Relaxed crystal structures

Na2ZnGeTe4 (I-4), relaxed in r2SCAN:
{"group": "I-4", "cell": {"a": 7.206, "c": 10.364}, "sites": [["Na", "2a", 0, 0, 0], ["Na", "2c", 0, 0.5, 0.25], ["Ge", "2b", 0, 0, 0.5], ["Zn", "2d", 0, 0.5, 0.75], ["Te", "8g", 0.1914, 0.2393, 0.6318]]}

NaZn2AlTe4 (I-4), relaxed in r2SCAN:
{"group": "I-4", "cell": {"a": 6.287, "c": 12.622}, "sites": [["Zn", "2a", 0, 0, 0], ["Na", "2c", 0, 0.5, 0.25], ["Al", "2b", 0, 0, 0.5], ["Zn", "2d", 0, 0.5, 0.75], ["Te", "8g", 0.2284, 0.2655, 0.6167]]}

NaMgZnAlTe4 (I-4), relaxed in r2SCAN:
{"group": "I-4", "cell": {"a": 6.476, "c": 12.434}, "sites": [["Mg", "2a", 0, 0, 0], ["Na", "2c", 0, 0.5, 0.25], ["Al", "2b", 0, 0, 0.5], ["Zn", "2d", 0, 0.5, 0.75], ["Te", "8g", 0.2166, 0.2577, 0.6198]]}

NaMgZnAlTe4 (Pc), relaxed in r2SCAN:
{"group": "Pn", "cell": {"a": 9.089, "b": 7.802, "c": 7.4, "beta": 90.23}, "sites": [["Al", "2a", 0.125, 0.8302, 0], ["Mg", "2a", 0.6193, 0.844, -0.0027], ["Zn", "2a", 0.3719, 0.3156, 0.0003], ["Na", "2a", 0.8784, 0.3397, 0.0029], ["Te", "2a", 0.1068, 0.8258, 0.355], ["Te", "2a", 0.6421, 0.8554, 0.3766], ["Te", "2a", 0.3826, 0.2993, 0.3599], ["Te", "2a", 0.8616, 0.3496, 0.4106]]}

LiMg4Zn2AlTe8 (I-4m2), relaxed in r2SCAN:
{"group": "I-4m2", "cell": {"a": 8.93, "c": 12.661}, "sites": [["Li", "2a", 0, 0, 0], ["Al", "2b", 0, 0, 0.5], ["Zn", "4f", 0, 0.5, -0.0154], ["Mg", "8h", 0.2593, 0.7593, 0.25], ["Te", "8i", 0.2485, 0, 0.1174], ["Te", "8i", 0.2496, 0, 0.6172]]}

NaLiMg2Zn2Al2Te8 (P-4), relaxed in r2SCAN:
{"group": "P-4", "cell": {"a": 6.384, "c": 12.392}, "sites": [["Na", "1a", 0, 0, 0], ["Li", "1d", 0.5, 0.5, 0.5], ["Zn", "1b", 0, 0, 0.5], ["Zn", "1c", 0.5, 0.5, 0], ["Al", "2g", 0, 0.5, 0.2551], ["Mg", "2g", 0, 0.5, 0.744], ["Te", "4h", 0.229, 0.7455, 0.3793], ["Te", "4h", 0.7193, 0.2565, 0.8672]]}

NaLi4Mg4Zn6Al5Te20 (I-4), relaxed in r2SCAN:
{"group": "I-4", "cell": {"a": 14.071, "c": 12.374}, "sites": [["Zn", "2a", 0, 0, 0], ["Mg", "8g", 0.4003, 0.7999, -0.0029], ["Al", "2b", 0, 0, 0.5], ["Al", "8g", 0.3979, 0.7954, 0.5028], ["Zn", "2c", 0, 0.5, 0.25], ["Zn", "8g", 0.4019, 0.3056, 0.2511], ["Na", "2d", 0, 0.5, 0.75], ["Li", "8g", 0.3979, 0.2997, 0.7479], ["Te", "8g", 0.1421, 0.047, 0.6279], ["Te", "8g", 0.5402, 0.8507, 0.6266], ["Te", "8g", 0.9367, 0.661, 0.6189], ["Te", "8g", 0.3486, 0.4517, 0.6214], ["Te", "8g", 0.7437, 0.2543, 0.6291]]}

NaLi4Mg4Zn5BeAl5Te20 (I-4), relaxed in r2SCAN:
{"group": "I-4", "cell": {"a": 14.042, "c": 12.281}, "sites": [["Zn", "2a", 0, 0, 0], ["Mg", "8g", 0.4005, 0.8015, -0.0082], ["Al", "2b", 0, 0, 0.5], ["Al", "8g", 0.3978, 0.7978, 0.507], ["Be", "2c", 0, 0.5, 0.25], ["Zn", "8g", 0.4031, 0.3045, 0.2514], ["Na", "2d", 0, 0.5, 0.75], ["Li", "8g", 0.397, 0.2987, 0.7458], ["Te", "8g", 0.1414, 0.0465, 0.6302], ["Te", "8g", 0.5369, 0.8583, 0.6357], ["Te", "8g", 0.9381, 0.6607, 0.6171], ["Te", "8g", 0.3463, 0.4513, 0.6187], ["Te", "8g", 0.7463, 0.2554, 0.6286]]}

NaLi4Mg4Zn5BeAl5Te20 (I-4), relaxed in r2SCAN:
{"group": "I-4", "cell": {"a": 14.151, "c": 12.134}, "sites": [["Na", "2a", 0, 0, 0], ["Mg", "8g", 0.3943, 0.799, -0.0061], ["Al", "2b", 0, 0, 0.5], ["Al", "8g", 0.4047, 0.8054, 0.5016], ["Be", "2c", 0, 0.5, 0.25], ["Zn", "8g", 0.4012, 0.2965, 0.2563], ["Zn", "2d", 0, 0.5, 0.75], ["Li", "8g", 0.4007, 0.3004, 0.7483], ["Te", "8g", 0.1394, 0.0546, 0.6294], ["Te", "8g", 0.5405, 0.8596, 0.6366], ["Te", "8g", 0.9491, 0.6485, 0.6265], ["Te", "8g", 0.3307, 0.4478, 0.6293], ["Te", "8g", 0.7403, 0.2474, 0.6246]]}

NaLi4Mg4Zn5BeAl5Te20 (P1), relaxed in r2SCAN:
{"group": "P1", "cell": {"a": 14.119, "b": 14.139, "c": 11.701, "alpha": 52.7, "beta": 52.82, "gamma": 89.77}, "sites": [["Na", "1a", 0.001, 0.0006, 0], ["Al", "1a", 0.4959, 0.4998, 0.0004], ["Be", "1a", 0.7456, 0.2463, 0.5095], ["Li", "1a", 0.2445, 0.7468, 0.5037], ["Mg", "1a", 0.4026, 0.8052, 0.9876], ["Mg", "1a", 0.6094, 0.2044, 0.988], ["Mg", "1a", 0.79, 0.597, 0.011], ["Mg", "1a", 0.1919, 0.3911, 0.0155], ["Al", "1a", 0.8984, 0.3034, 0.0043], ["Al", "1a", 0.0975, 0.6962, 0.0033], ["Al", "1a", 0.3093, 0.0979, 0.9987], ["Al", "1a", 0.6956, 0.8987, 0.9968], ["Zn", "1a", 0.1521, 0.044, 0.5034], ["Zn", "1a", 0.3489, 0.4551, 0.4938], ["Zn", "1a", 0.5409, 0.8413, 0.5073], ["Zn", "1a", 0.9596, 0.662, 0.4856], ["Zn", "1a", 0.6453, 0.5481, 0.5013], ["Li", "1a", 0.8525, 0.9554, 0.4949], ["Li", "1a", 0.0482, 0.3483, 0.5073], ["Li", "1a", 0.4504, 0.1446, 0.5015], ["Te", "1a", 0.5088, 0.4192, 0.2586], ["Te", "1a", 0.2278, 0.3161, 0.2627], ["Te", "1a", 0.6814, 0.492, 0.733], ["Te", "1a", 0.5782, 0.77, 0.7387], ["Te", "1a", 0.9017, 0.2266, 0.2722], ["Te", "1a", 0.8198, 0.5068, 0.2766], ["Te", "1a", 0.4957, 0.0969, 0.727], ["Te", "1a", 0.778, 0.1724, 0.731], ["Te", "1a", 0.3255, 0.027, 0.2476], ["Te", "1a", 0.4288, 0.7255, 0.2466], ["Te", "1a", 0.269, 0.6739, 0.7574], ["Te", "1a", 0.9662, 0.5686, 0.7561], ["Te", "1a", 0.7019, 0.812, 0.2634], ["Te", "1a", 0.0424, 0.9291, 0.2539], ["Te", "1a", 0.0781, 0.2976, 0.7447], ["Te", "1a", 0.1815, 0.9616, 0.7419], ["Te", "1a", 0.1149, 0.624, 0.2536], ["Te", "1a", 0.6339, 0.1193, 0.2506], ["Te", "1a", 0.8783, 0.8843, 0.7459], ["Te", "1a", 0.3774, 0.3685, 0.7461]]}
